Relaxed crystal structures

NiAsO4 (P3121), relaxed in r2SCAN+U:
{"group": "P3_121", "cell": {"a": 4.967, "c": 11.54}, "sites": [["Ni", "3a", 0.4599, 0, "1/3"], ["As", "3b", 0.4583, 0, "5/6"], ["O", "6c", 0.3858, 0.312, 0.3826], ["O", "6c", 0.407, 0.3024, 0.8687]]}

BiNi3O6 (R3), relaxed in r2SCAN+U:
{"group": "R3", "cell": {"a": 5.17, "c": 13.848}, "sites": [["Bi", "3a", 0, 0, 0.156], ["Ni", "3a", 0, 0, 0.3596], ["Ni", "3a", 0, 0, 0.6586], ["Ni", "3a", 0, 0, 0.8624], ["O", "9b", 0.3112, 0.0159, 0.2648], ["O", "9b", 0.7165, 1.0245, 0.7632]]}
